Relaxed structures from a DFT study of the (22-45) twin boundary in WC-type MoP

They can include metastable forms and reference structures, such as a clean host or a free molecule. Learned potentials proposed many of the starting structures, and made any amorphous part.

One form of the boundary (46 Mo and 46 P atoms), relaxed in r2SCAN:
92
Lattice="5.6036 0 0 -2.8018 10.2908 0 0 0 23.5786" pbc="T T T"
P 1.281 6.888 0.159
Mo 2.193 4.635 0.357
P 1.262 2.396 0.602
Mo 2.197 0.115 0.868
P -1.541 8.139 1.191
Mo -0.613 5.902 1.4
P 4.065 3.65 1.61
Mo 5.013 1.377 1.82
P 1.222 9.403 2.138
Mo 2.2 7.176 2.423
P 1.264 4.922 2.646
Mo 2.179 2.674 2.815
P 1.253 0.334 3.078
Mo -0.605 8.391 3.456
P -1.542 6.234 3.73
Mo -0.624 3.955 3.889
P 4.106 1.707 4.058
Mo 2.253 9.639 4.263
Mo 2.175 5.141 4.867
P 1.278 7.416 4.923
P 1.177 2.871 5.127
Mo 2.219 0.701 5.165
P 4.512 0.602 6.174
P -1.199 5.159 6.21
Mo 3.513 2.902 6.356
Mo 3.331 7.413 6.596
P -1.278 9.596 6.891
Mo 0.651 1.739 7.31
P 1.579 4.038 7.348
Mo 0.615 6.228 7.557
P 1.507 8.474 7.883
Mo 3.379 0.383 8.217
P 4.358 2.712 8.519
Mo 3.431 4.992 8.65
P -1.263 7.198 8.833
Mo -2.211 9.45 9.162
P 1.529 1.437 9.5
Mo 0.619 3.707 9.684
P 1.54 5.935 9.863
Mo 0.61 8.179 10.143
P 4.352 0.137 10.436
Mo 3.407 2.391 10.719
P 4.327 4.677 10.913
Mo 3.41 6.934 11.136
P -1.262 9.169 11.396
Mo 0.598 1.131 11.701
P 1.52 3.403 11.948
Mo 0.609 5.655 12.147
P 1.54 7.895 12.391
Mo 0.604 10.176 12.657
P 4.343 2.152 12.981
Mo 3.415 4.389 13.189
P -1.263 6.64 13.399
Mo -2.211 8.914 13.609
P 1.58 0.888 13.928
Mo 0.602 3.115 14.212
P 1.538 5.369 14.435
Mo 0.622 7.617 14.604
P 1.549 9.957 14.867
Mo 3.407 1.9 15.245
P 4.344 4.057 15.519
Mo 3.426 6.336 15.678
P -1.304 8.583 15.847
Mo 0.549 0.652 16.052
P 1.524 2.875 16.712
Mo 0.627 5.15 16.656
P 1.625 7.42 16.916
Mo 0.582 9.59 16.954
P 4.001 5.132 17.999
P -1.71 9.688 17.963
Mo -0.711 7.389 18.145
Mo -0.529 2.878 18.385
P 4.079 0.695 18.68
P 1.222 6.253 19.138
Mo 2.151 8.552 19.1
Mo 2.187 4.062 19.346
P 1.295 1.817 19.672
Mo -0.577 9.908 20.006
P -1.556 7.579 20.308
Mo -0.63 5.299 20.439
P 4.064 3.092 20.622
Mo 5.013 0.841 20.952
P 1.273 8.854 21.29
Mo 2.183 6.584 21.473
P 1.262 4.356 21.652
Mo 2.192 2.112 21.932
P -1.55 10.154 22.226
Mo -0.606 7.9 22.509
P -1.525 5.614 22.703
Mo -0.608 3.357 22.925
P 4.064 1.122 23.185
Mo 2.203 9.16 23.491

One form of the boundary (98 Mo and 98 P atoms), relaxed in r2SCAN:
196
Lattice="11.2072 0 0 -2.8018 10.2908 0 0 0 25.1279" pbc="T T T"
P 2.715 6.26 0.012
P 8.307 6.255 0.013
Mo 3.626 3.992 0.225
Mo 9.231 3.996 0.204
P 8.278 1.745 0.449
P 2.702 1.76 0.488
Mo 6.423 9.798 0.741
Mo 0.831 9.811 0.778
P 5.495 7.533 1.028
P -0.101 7.544 1.054
Mo 0.827 5.281 1.217
Mo 6.418 5.254 1.229
P -0.101 3.017 1.454
P 5.487 2.991 1.46
Mo 0.851 0.74 1.713
Mo 6.404 0.742 1.751
P 8.297 8.794 2.039
P 2.681 8.791 2.056
Mo 3.605 6.569 2.268
Mo 9.217 6.552 2.257
P 8.302 4.29 2.439
P 2.698 4.296 2.465
Mo 3.654 2.022 2.741
Mo 9.23 2.025 2.663
P 5.454 10.047 2.991
P -0.09 10.073 3.064
Mo 6.407 7.835 3.26
Mo 0.812 7.853 3.299
P -0.118 5.559 3.47
P 5.475 5.577 3.466
Mo 0.838 3.294 3.659
Mo 6.403 3.26 3.714
P -0.096 1.006 3.879
P 5.526 1.012 4.072
Mo 3.639 9.043 4.304
Mo -1.962 9.061 4.325
P 2.652 6.912 4.609
P 8.262 6.903 4.593
Mo 3.587 4.635 4.709
Mo 9.186 4.603 4.679
P 8.299 2.314 4.869
P 2.861 2.31 5.069
Mo 6.559 10.237 5.057
Mo 3.641 0.023 5.311
Mo 0.744 5.785 5.662
Mo 6.342 5.781 5.657
P 5.472 8.073 5.727
P -0.193 8.024 5.808
Mo 0.891 1.355 5.931
P -0.269 3.502 5.882
P 5.364 3.503 5.867
P 8.561 1.231 6.842
P 3.02 5.824 6.93
P 8.61 5.765 6.937
Mo 7.669 3.526 6.981
Mo 2.027 3.582 7.012
Mo 1.961 8.115 7.229
Mo 7.553 8.027 7.282
P 5.599 0.095 7.389
P -2.654 10.197 7.538
Mo 4.75 2.331 7.874
Mo 10.408 2.332 7.955
P 5.74 4.623 8.014
P 0.136 4.67 8.053
Mo -0.798 6.88 8.206
Mo 4.825 6.874 8.233
P 0.107 9.157 8.487
P 5.68 9.116 8.559
Mo 1.963 1.04 8.814
Mo 7.507 1.004 8.875
P 2.943 3.267 9.108
P 8.519 3.313 9.174
Mo 2.013 5.612 9.314
Mo 7.598 5.605 9.313
P 8.526 7.823 9.5
P 2.921 7.853 9.462
Mo 1.964 10.11 9.77
Mo 7.564 10.071 9.807
P 0.137 2.029 10.134
P 5.682 2.085 10.091
Mo -0.798 4.316 10.327
Mo 4.778 4.33 10.319
P 0.121 6.583 10.504
P 5.719 6.563 10.515
Mo -0.813 8.819 10.768
Mo 4.778 8.805 10.8
P 2.919 0.779 11.068
P 8.517 0.759 11.102
Mo 1.988 3.036 11.34
Mo 7.565 3.007 11.358
P 2.91 5.316 11.539
P 8.511 5.291 11.537
Mo 1.993 7.585 11.775
Mo 7.58 7.566 11.788
P 2.912 9.825 12.042
P 8.523 9.806 12.044
Mo 4.778 1.769 12.331
Mo 10.381 1.763 12.338
P 0.099 4.035 12.577
P 5.69 4.031 12.576
Mo -0.825 6.295 12.768
Mo 4.779 6.299 12.789
P 0.127 8.546 13.013
P 5.703 8.531 13.052
Mo 1.983 0.493 13.305
Mo 7.575 0.48 13.341
P 8.506 2.747 13.618
P 2.91 2.758 13.592
Mo 1.987 5.037 13.793
Mo 7.578 5.01 13.781
P 2.918 7.299 14.024
P 8.506 7.274 14.018
Mo 2.002 9.549 14.314
Mo 7.555 9.551 14.277
P 0.108 1.497 14.603
P 5.724 1.5 14.62
Mo -0.812 3.739 14.821
Mo 4.801 3.722 14.831
P 0.104 6.001 15.003
P 5.708 5.995 15.029
Mo -0.824 8.266 15.226
Mo 4.752 8.269 15.305
P 2.951 0.244 15.555
P 8.496 0.217 15.628
Mo 1.998 2.455 15.824
Mo 7.593 2.437 15.863
P 2.93 4.714 16.03
P 8.524 4.732 16.034
Mo 7.568 6.997 16.223
Mo 2.002 7.031 16.278
P 8.502 9.285 16.443
P 2.879 9.279 16.636
Mo 4.767 1.248 16.868
Mo 10.367 1.23 16.889
P 0.143 3.388 17.157
P 5.753 3.379 17.172
Mo -0.781 5.688 17.243
Mo 4.819 5.656 17.273
P 0.106 7.977 17.433
Mo 1.846 0.053 17.621
P 5.545 7.981 17.632
Mo 4.764 10.268 17.875
Mo 2.063 4.509 18.221
Mo 7.661 4.505 18.226
P 2.934 2.218 18.291
P 8.598 2.266 18.372
P 3.041 6.788 18.431
P 8.674 6.789 18.446
Mo 7.515 8.936 18.495
P -0.156 9.059 19.406
P -0.205 4.526 19.501
P 5.385 4.467 19.494
Mo 0.736 6.765 19.545
Mo 6.379 6.709 19.576
Mo 6.444 2.176 19.793
Mo 0.852 2.263 19.846
P 2.806 10.196 19.953
P 11.059 0.094 20.102
Mo 3.655 7.96 20.437
Mo -2.002 7.959 20.519
P 8.269 5.621 20.617
P 2.666 5.668 20.578
Mo 3.58 3.417 20.797
Mo 9.204 3.411 20.77
P 8.298 1.134 21.051
P 2.725 1.175 21.123
Mo 0.898 9.287 21.439
Mo 6.443 9.251 21.378
P -0.114 6.978 21.738
P 5.462 7.024 21.671
Mo 0.807 4.686 21.876
Mo 6.393 4.679 21.878
P 5.484 2.437 22.026
P -0.121 2.468 22.064
Mo 6.442 0.181 22.334
Mo 0.841 0.22 22.371
P 2.723 8.206 22.655
P 8.268 8.262 22.698
Mo 3.627 5.961 22.883
Mo 9.203 5.975 22.891
P 2.686 3.728 23.079
P 8.284 3.707 23.068
Mo 9.218 1.471 23.332
Mo 3.627 1.486 23.364
P 5.486 9.511 23.632
P -0.111 9.532 23.665
Mo 0.841 7.284 23.922
Mo 6.418 7.255 23.904
P -0.106 5 24.101
P 5.496 4.974 24.103
Mo 6.413 2.705 24.339
Mo 0.825 2.725 24.352
P -0.118 0.484 24.608
P 5.494 0.466 24.606
Mo -1.975 8.527 24.902
Mo 3.628 8.522 24.895

One form of the boundary (98 Mo and 98 P atoms), relaxed in r2SCAN:
196
Lattice="11.2072 0 0 2.8018 10.2908 0 0 0 25.1569" pbc="T T T"
P 8.28 6.25 0.017
P 2.663 6.268 0.04
Mo 3.577 3.998 0.245
Mo 9.197 3.988 0.218
P 8.245 1.748 0.461
P 2.64 1.757 0.512
Mo 6.382 9.816 0.806
Mo 11.99 9.797 0.754
P 11.056 7.526 1.053
P 5.461 7.554 1.07
Mo 6.38 5.285 1.228
Mo 11.992 5.26 1.257
P 5.435 3.018 1.463
P 11.081 3.007 1.485
Mo 6.364 0.741 1.728
Mo 0.785 0.748 1.79
P 2.644 8.8 2.085
P 8.247 8.786 2.058
Mo 3.576 6.569 2.291
Mo 9.173 6.552 2.277
P 2.666 4.31 2.488
P 8.254 4.284 2.453
Mo 9.237 1.998 2.659
Mo 3.556 2.042 2.77
P 11.003 10.035 2.965
P 5.444 10.07 3.13
Mo 11.975 7.818 3.276
Mo 6.379 7.857 3.322
P 5.453 5.575 3.495
P 11.043 5.56 3.49
Mo 6.356 3.309 3.652
Mo 12.015 3.266 3.76
P 5.398 0.973 3.94
P 11.123 1.041 4.076
Mo 9.181 9.06 4.328
Mo 3.58 9.041 4.355
P 2.631 6.886 4.621
P 8.233 6.906 4.611
Mo 3.569 4.587 4.703
Mo 9.153 4.625 4.72
P 8.313 2.352 4.816
P 2.66 2.219 5.096
Mo 12.028 10.247 5.058
Mo 6.504 10.255 5.328
Mo 6.357 5.76 5.683
Mo 11.915 5.794 5.68
P 5.41 8.026 5.795
P 11.025 8.06 5.804
P 5.344 3.495 5.922
P 10.935 3.511 5.898
Mo 6.474 1.366 5.967
P 8.736 1.209 6.945
P 3.009 5.806 6.94
Mo 2.043 3.585 6.972
P 8.638 5.782 6.963
Mo 7.738 3.525 7.081
Mo 7.561 8.014 7.299
Mo 13.216 8.131 7.257
P 0.223 0.092 7.496
P 8.367 10.234 7.53
Mo 4.759 2.298 7.971
Mo 10.512 2.362 7.976
P 11.378 4.69 8.049
P 5.772 4.614 8.054
Mo 4.831 6.871 8.231
Mo 10.444 6.898 8.238
P 5.713 9.144 8.503
P 11.36 9.128 8.589
Mo 2.032 1.04 8.861
Mo 7.568 0.99 8.936
P 2.922 3.305 9.119
P 8.601 3.293 9.221
Mo 2.04 5.633 9.337
Mo 7.644 5.597 9.347
P 8.562 7.821 9.521
P 2.962 7.855 9.497
Mo 7.592 10.076 9.83
Mo 13.236 10.094 9.835
P 5.713 2.072 10.14
P 11.41 2.045 10.18
Mo 4.801 4.328 10.339
Mo 10.459 4.323 10.371
P 5.754 6.574 10.526
P 11.366 6.572 10.543
Mo 4.824 8.814 10.797
Mo 10.44 8.802 10.834
P 2.949 0.776 11.1
P 8.573 0.756 11.15
Mo 2.033 3.046 11.38
Mo 7.609 3.002 11.388
P 2.939 5.322 11.571
P 8.557 5.285 11.568
Mo 7.635 7.57 11.81
Mo 13.229 7.582 11.818
P 2.959 9.802 12.09
P 8.573 9.82 12.072
Mo 4.811 1.768 12.366
Mo 10.434 1.754 12.386
P 5.729 4.041 12.596
P 11.346 4.022 12.618
Mo 4.812 6.303 12.797
Mo 10.432 6.293 12.823
P 5.764 8.543 13.04
P 11.369 8.534 13.09
Mo 2.019 0.494 13.333
Mo 7.627 0.475 13.384
P 8.548 2.737 13.649
P 2.953 2.765 13.631
Mo 2.017 5.031 13.835
Mo 7.629 5.005 13.807
P 8.574 7.273 14.041
P 2.928 7.284 14.063
Mo 7.645 9.55 14.306
Mo 13.224 9.543 14.369
P 5.762 1.505 14.636
P 11.365 1.491 14.663
Mo 4.836 3.739 14.855
Mo 10.433 3.722 14.869
P 5.755 6.007 15.031
P 11.343 5.981 15.067
Mo 4.772 8.293 15.238
Mo 10.453 8.249 15.349
P 3.006 0.255 15.543
P 8.565 0.22 15.708
Mo 7.63 2.434 15.901
Mo 2.034 2.473 15.855
P 2.966 4.731 16.069
P 8.556 4.716 16.073
Mo 7.653 6.982 16.231
Mo 1.994 7.025 16.338
P 8.611 9.317 16.519
P 2.886 9.25 16.654
Mo 4.828 1.231 16.907
Mo 10.429 1.25 16.934
P 5.776 3.385 17.189
P 11.378 3.405 17.199
Mo 4.856 5.666 17.298
Mo 10.44 5.703 17.282
P 5.696 7.939 17.395
Mo 1.981 0.044 17.636
P 11.349 8.072 17.674
Mo 7.505 0.036 17.906
Mo 2.094 4.497 18.259
Mo 7.652 4.53 18.261
P 2.984 2.231 18.383
P 8.599 2.265 18.373
P 3.074 6.78 18.477
P 8.665 6.795 18.5
Mo 7.535 8.924 18.545
P 5.371 4.508 19.542
P 11 4.485 19.518
P 5.273 9.082 19.523
Mo 11.966 6.706 19.55
Mo 6.271 6.766 19.659
Mo 0.793 2.16 19.835
Mo 6.448 2.277 19.878
P 5.642 0.057 20.108
P 13.786 10.199 20.075
Mo 9.25 7.993 20.55
P 2.631 5.601 20.628
P 8.237 5.677 20.633
Mo 3.497 7.929 20.554
Mo 3.565 3.393 20.817
Mo 9.178 3.419 20.809
P 8.296 1.147 21.081
P 2.649 1.163 21.167
Mo 11.977 9.251 21.439
Mo 6.441 9.3 21.515
P 11.087 6.985 21.698
P 5.408 6.998 21.799
Mo 6.365 4.694 21.925
Mo 11.969 4.658 21.915
P 11.047 2.435 22.075
P 5.447 2.469 22.1
Mo 0.773 0.197 22.413
Mo 6.417 0.215 22.408
P 8.296 8.219 22.718
P 2.599 8.246 22.759
Mo 3.55 5.968 22.95
Mo 9.208 5.963 22.917
P 2.643 3.719 23.122
P 8.255 3.717 23.104
Mo 3.569 1.489 23.412
Mo 9.185 1.477 23.376
P 5.436 9.535 23.729
P 11.06 9.515 23.678
Mo 11.976 7.245 23.958
Mo 6.4 7.289 23.967
P 5.452 5.006 24.147
P 11.07 4.969 24.149
Mo 0.78 2.709 24.396
Mo 6.374 2.721 24.388
P 5.436 0.471 24.65
P 11.05 0.489 24.668
Mo 9.198 8.522 24.945
Mo 3.575 8.536 24.965

One form of the boundary (48 Mo and 48 P atoms), relaxed in r2SCAN:
96
Lattice="5.6036 0 0 -2.8018 10.2908 0 0 0 24.6598" pbc="T T T"
P -1.545 7.035 0.127
Mo -0.615 4.791 0.438
P 4.072 2.531 0.695
Mo 4.995 0.268 0.86
P 1.255 8.295 1.117
Mo 2.188 6.018 1.398
P 1.262 3.777 1.726
Mo 2.18 1.533 1.909
P -1.559 9.576 2.089
Mo -0.623 7.317 2.377
P 4.044 5.057 2.733
Mo -0.62 2.834 2.952
P 4.066 0.531 3.096
Mo 2.215 8.554 3.315
P 1.171 6.258 3.584
Mo 2.17 4.054 4.021
P 1.233 1.86 4.29
Mo -0.611 9.882 4.316
P -1.385 7.654 4.696
Mo -0.568 5.266 4.972
Mo 4.928 0.72 5.298
P 4.017 2.973 5.37
Mo 2.346 6.622 5.546
P 1.138 8.749 5.513
P 1.628 0.575 6.469
Mo 0.615 2.822 6.755
P 1.561 4.973 6.963
Mo 0.622 7.261 7.426
P 1.537 9.67 7.517
Mo 3.415 1.646 7.715
P 4.337 3.892 7.963
Mo 3.396 6.039 8.259
P -1.32 8.351 8.375
Mo 0.614 0.304 8.692
P 1.549 2.57 8.964
Mo 0.609 4.816 9.247
P 1.573 7.048 9.556
Mo 0.581 9.319 9.745
P 4.323 1.291 9.958
Mo 3.418 3.559 10.226
P -1.244 5.801 10.515
Mo -2.174 8.047 10.734
P 1.536 0.003 10.95
Mo 0.607 2.27 11.211
P 1.553 4.534 11.487
Mo 0.617 6.775 11.776
P 1.533 9.026 11.976
Mo 3.405 1.007 12.213
P 4.347 3.256 12.457
Mo 3.417 5.5 12.768
P -1.27 7.76 13.025
Mo -2.193 10.023 13.19
P 1.547 1.996 13.447
Mo 0.614 4.273 13.728
P 1.54 6.514 14.056
Mo 0.622 8.758 14.239
P 4.361 0.715 14.418
Mo 3.425 2.974 14.707
P -1.242 5.234 15.063
Mo 3.421 7.457 15.282
P -1.264 9.76 15.426
Mo 0.587 1.737 15.645
P 1.631 4.033 15.914
Mo 0.632 6.236 16.351
Mo 3.412 0.409 16.646
P 1.569 8.43 16.62
P 4.187 2.636 17.026
Mo 3.37 5.025 17.302
Mo -2.127 9.57 17.628
P -1.216 7.318 17.7
P 1.663 1.542 17.843
Mo 0.455 3.668 17.876
P 1.174 9.716 18.799
Mo 2.187 7.469 19.085
P 1.24 5.318 19.293
P 1.265 0.621 19.847
Mo 2.18 3.03 19.755
Mo -0.613 8.645 20.045
P -1.535 6.399 20.293
Mo -0.594 4.252 20.589
P 4.121 1.939 20.705
Mo 2.188 9.987 21.022
P 1.253 7.721 21.294
Mo 2.193 5.475 21.577
P 1.229 3.243 21.886
Mo 2.221 0.971 22.075
P -1.521 8.999 22.288
Mo -0.616 6.731 22.556
P 4.046 4.49 22.845
Mo 4.976 2.244 23.064
P 1.266 10.287 23.279
Mo 2.194 8.021 23.541
P 1.248 5.756 23.817
Mo 2.185 3.516 24.106
P 1.269 1.265 24.306
Mo -0.603 9.283 24.543

One form of the boundary (48 Mo and 48 P atoms), relaxed in r2SCAN:
96
Lattice="5.6036 0 0 -2.8018 10.2908 0 0 0 24.6596" pbc="T T T"
Mo 0.797 4.138 0.165
P -0.144 1.889 0.409
Mo -2.017 9.937 0.72
P 2.671 7.676 0.977
Mo 3.594 5.413 1.142
P 2.656 3.149 1.399
Mo 3.589 0.872 1.68
P -0.139 8.922 2.008
Mo 0.779 6.679 2.191
P -0.159 4.43 2.37
Mo 0.777 2.172 2.659
P 2.643 10.202 3.015
Mo -2.021 7.98 3.234
P 2.665 5.676 3.378
Mo 3.615 3.408 3.596
P 2.571 1.112 3.866
Mo 0.769 9.2 4.303
Mo 0.79 4.737 4.597
P -0.168 7.006 4.572
P 0.016 2.509 4.978
Mo 0.833 0.12 5.254
Mo 3.527 5.866 5.58
P 2.616 8.119 5.652
Mo 3.747 1.477 5.827
P 2.539 3.604 5.795
P 0.227 5.72 6.751
Mo -0.786 7.967 7.037
P 0.161 10.118 7.244
Mo 2.023 2.115 7.707
P 2.938 4.525 7.799
Mo 2.014 6.791 7.996
P 2.936 9.037 8.244
Mo 4.797 0.893 8.541
P 0.082 3.206 8.657
Mo -0.786 5.449 8.974
P 0.148 7.715 9.246
Mo -0.792 9.962 9.529
P 2.974 1.903 9.838
Mo 1.982 4.174 10.026
P 2.922 6.437 10.24
Mo 2.017 8.705 10.508
P 0.157 0.655 10.797
Mo -0.773 2.902 11.016
P 0.135 5.149 11.231
Mo -0.793 7.415 11.493
P 0.153 9.68 11.769
Mo 2.018 1.629 12.058
P 2.934 3.88 12.258
Mo 2.004 6.153 12.495
P 2.946 8.402 12.739
Mo 4.818 0.354 13.05
P 0.131 2.615 13.307
Mo -0.792 4.877 13.471
P 0.146 7.142 13.729
Mo -0.787 9.418 14.01
P 2.941 1.369 14.338
Mo 2.023 3.612 14.521
P 2.961 5.86 14.7
Mo 2.025 8.119 14.989
P 0.159 0.089 15.345
Mo 4.823 2.311 15.564
P 0.137 4.615 15.708
Mo -0.814 6.883 15.926
P 0.23 9.178 16.196
Mo 2.033 1.091 16.633
P 2.97 3.285 16.901
Mo 2.012 5.554 16.927
P 2.786 7.782 17.308
Mo 1.969 10.17 17.583
Mo -0.726 4.425 17.909
P 0.185 2.172 17.982
P 0.263 6.687 18.125
Mo -0.945 8.814 18.157
P 2.575 4.57 19.081
Mo 3.588 2.323 19.367
P 2.641 0.172 19.574
Mo 0.779 8.175 20.037
P -0.136 5.766 20.129
Mo 0.788 3.499 20.326
P -0.134 1.254 20.574
Mo -1.995 9.398 20.871
P 2.72 7.085 20.987
Mo 3.588 4.841 21.304
P 2.653 2.575 21.576
Mo 3.594 0.329 21.858
P -0.172 8.388 22.167
Mo 0.82 6.117 22.356
P -0.121 3.854 22.569
Mo 0.785 1.586 22.837
P 2.645 9.636 23.127
Mo 3.575 7.389 23.345
P 2.667 5.142 23.561
Mo 3.595 2.875 23.823
P 2.649 0.611 24.099
Mo 0.784 8.662 24.387
P -0.132 6.411 24.588

One form of the boundary (48 Mo and 48 P atoms), relaxed in r2SCAN:
96
Lattice="5.6036 0 0 -2.8018 10.2908 0 0 0 24.5269" pbc="T T T"
P 0.711 6.928 0.069
Mo 1.613 4.685 0.38
P 0.683 2.452 0.684
Mo 1.624 0.198 0.851
P -2.139 8.194 1.032
Mo -1.155 5.932 1.307
P 3.48 3.681 1.648
Mo 4.398 1.427 1.911
P 0.691 9.452 2.082
Mo 1.599 7.212 2.323
P 0.736 5.031 2.783
Mo 1.649 2.72 2.949
P 0.616 0.393 3.095
Mo -1.15 8.483 3.192
P 3.561 6.256 3.538
Mo 4.458 3.944 3.815
P 3.545 1.715 4.272
Mo 1.484 9.511 4.369
Mo 0.083 6.463 5
Mo 1.674 0.609 5.18
P 0.849 3.165 5.324
Mo 2.616 5.117 5.452
P -0.648 8.627 5.506
P 2.104 7.47 5.787
P 4.9 0.562 6.364
Mo 4.036 2.828 6.628
P -0.779 5.128 6.744
Mo -1.646 7.347 7.299
P -0.663 9.751 7.467
Mo 1.109 1.729 7.574
P 2.156 3.962 7.722
Mo 1.173 6.2 8.039
P 2.073 8.444 8.402
Mo 4.031 0.368 8.625
P -0.694 2.654 8.868
Mo 3.992 4.895 9.134
P -0.639 7.124 9.445
Mo -1.643 9.398 9.659
P 2.087 1.396 9.827
Mo 1.179 3.677 10.072
P 2.125 5.889 10.369
Mo 1.2 8.124 10.662
P 4.911 0.095 10.899
Mo 3.973 2.357 11.087
P -0.676 4.623 11.36
Mo -1.616 6.882 11.655
P -0.689 9.124 11.896
Mo 1.193 1.1 12.098
P 2.091 3.363 12.333
Mo 1.189 5.606 12.644
P 2.119 7.838 12.947
Mo 1.178 10.093 13.115
P 4.941 2.097 13.295
Mo 3.956 4.359 13.571
P -0.678 6.61 13.912
Mo -1.596 8.863 14.174
P 2.111 0.839 14.345
Mo 1.203 3.079 14.587
P 2.065 5.259 15.046
Mo 1.152 7.571 15.213
P 2.186 9.898 15.358
Mo 3.952 1.808 15.456
P -0.759 4.035 15.802
Mo -1.656 6.347 16.078
P -0.743 8.576 16.536
Mo 1.318 0.78 16.632
Mo 2.719 3.828 17.264
Mo 1.128 9.682 17.444
P 1.953 7.126 17.588
Mo 0.186 5.174 17.716
P 3.449 1.664 17.77
P 0.697 2.82 18.05
P -2.098 9.728 18.627
Mo -1.234 7.463 18.892
P 3.581 5.163 19.008
Mo 4.447 2.944 19.563
P 3.465 0.54 19.73
Mo 1.693 8.562 19.838
P 0.646 6.329 19.985
Mo 1.629 4.091 20.303
P 0.729 1.847 20.666
Mo -1.229 9.923 20.889
P 3.495 7.636 21.132
Mo -1.19 5.396 21.398
P 3.441 3.167 21.708
Mo 4.444 0.892 21.922
P 0.715 8.895 22.091
Mo 1.623 6.614 22.335
P 0.677 4.402 22.632
Mo 1.602 2.167 22.925
P -2.11 10.196 23.162
Mo -1.171 7.934 23.35
P 3.478 5.667 23.624
Mo 4.418 3.409 23.918
P 3.491 1.166 24.159
Mo 1.609 9.19 24.361
